Relaxed structures: Ba4Hf3TiO12

In Ba4Hf3TiO12, every Ti atom was replaced by Ru or Sn. Each began in the structure of Ba4Hf3TiO12, and the atoms and the lattice relaxed within its symmetry.

Ba4Hf3TiO12 (Amm2), relaxed in PBEsol (VASP):
{"group": "Amm2", "cell": {"a": 16.329, "b": 5.835, "c": 5.851}, "sites": [["Ba", "4c", 0.1272, 0, 0], ["Ba", "4c", 0.3808, 0, 0.9896], ["Hf", "2a", 0, 0, 0.5006], ["Hf", "4c", 0.2541, 0, 0.4991], ["O", "4c", 0.1272, 0, 0.5015], ["O", "4c", 0.3818, 0, 0.51], ["O", "4d", 0, 0.25, 0.2508], ["O", "4e", 0.5, 0.2404, 0.2608], ["O", "8f", 0.2537, 0.2498, 0.2504], ["Ti", "2b", 0.5, 0, 0.4673]]}

Ba4Hf3RuO12 (P4/mmm), spin-polarized, relaxed in PBEsol (VASP) (doubtful):
{"group": "P4/mmm", "cell": {"a": 4.105, "c": 16.419}, "sites": [["Ba", "2h", 0.5, 0.5, 0.1269], ["Ba", "2h", 0.5, 0.5, 0.3809], ["Hf", "1a", 0, 0, 0], ["Hf", "2g", 0, 0, 0.2533], ["O", "2e", 0, 0.5, 0.5], ["O", "2f", 0, 0.5, 0], ["O", "2g", 0, 0, 0.1268], ["O", "2g", 0, 0, 0.3793], ["O", "4i", 0, 0.5, 0.2529], ["Ru", "1b", 0, 0, 0.5]]}

Ba4Hf3SnO12 (P4/mmm), relaxed in PBEsol (VASP):
{"group": "P4/mmm", "cell": {"a": 4.146, "c": 16.521}, "sites": [["Ba", "2h", 0.5, 0.5, 0.1255], ["Ba", "2h", 0.5, 0.5, 0.3765], ["Hf", "1a", 0, 0, 0], ["Hf", "2g", 0, 0, 0.2505], ["O", "2e", 0, 0.5, 0.5], ["O", "2f", 0, 0.5, 0], ["O", "2g", 0, 0, 0.1255], ["O", "2g", 0, 0, 0.3757], ["O", "4i", 0, 0.5, 0.2502], ["Sn", "1b", 0, 0, 0.5]]}
